Relaxed crystal structures

CsSnO(BO3) (P-62m), relaxed in r2SCAN:
{"group": "P-62m", "cell": {"a": 9.36, "c": 3.954}, "sites": [["Cs", "3g", 0.6115, 0, 0.5], ["Sn", "3f", 0.2786, 0, 0], ["B", "1a", 0, 0, 0], ["B", "2c", "1/3", "2/3", 0], ["O", "3f", 0.8541, 0, 0], ["O", "3g", 0.27, 0, 0.5], ["O", "6j", 0.5101, 0.1982, 0]]}

CsZrO(BO3) (P-62m), relaxed in r2SCAN:
{"group": "P-62m", "cell": {"a": 9.436, "c": 4.091}, "sites": [["Cs", "3g", 0.6143, 0, 0.5], ["Zr", "3f", 0.2795, 0, 0], ["B", "1a", 0, 0, 0], ["B", "2c", "1/3", "2/3", 0], ["O", "3f", 0.8547, 0, 0], ["O", "3g", 0.2726, 0, 0.5], ["O", "6j", 0.5113, 0.1997, 0]]}

CsHfO(BO3) (P-62m), relaxed in r2SCAN:
{"group": "P-62m", "cell": {"a": 9.374, "c": 4.071}, "sites": [["Cs", "3g", 0.6137, 0, 0.5], ["Hf", "3f", 0.2789, 0, 0], ["B", "1a", 0, 0, 0], ["B", "2c", "1/3", "2/3", 0], ["O", "3f", 0.8539, 0, 0], ["O", "3g", 0.2719, 0, 0.5], ["O", "6j", 0.5101, 0.199, 0]]}

SrAlO(BO3) (Pccn), relaxed in r2SCAN:
{"group": "Pccn", "cell": {"a": 8.711, "b": 15.692, "c": 5.817}, "sites": [["Sr", "8e", 0.8938, 0.8462, 0.9751], ["Al", "8e", 0.7554, 0.0491, 0.2833], ["B", "8e", 0.9792, 0.1395, 0.5385], ["O", "8e", 0.7811, 0.9907, 1.0321], ["O", "8e", 0.903, 0.1183, 0.7392], ["O", "8e", 0.9204, 0.1133, 0.3293], ["O", "8e", 0.111, 0.1863, 0.55]]}
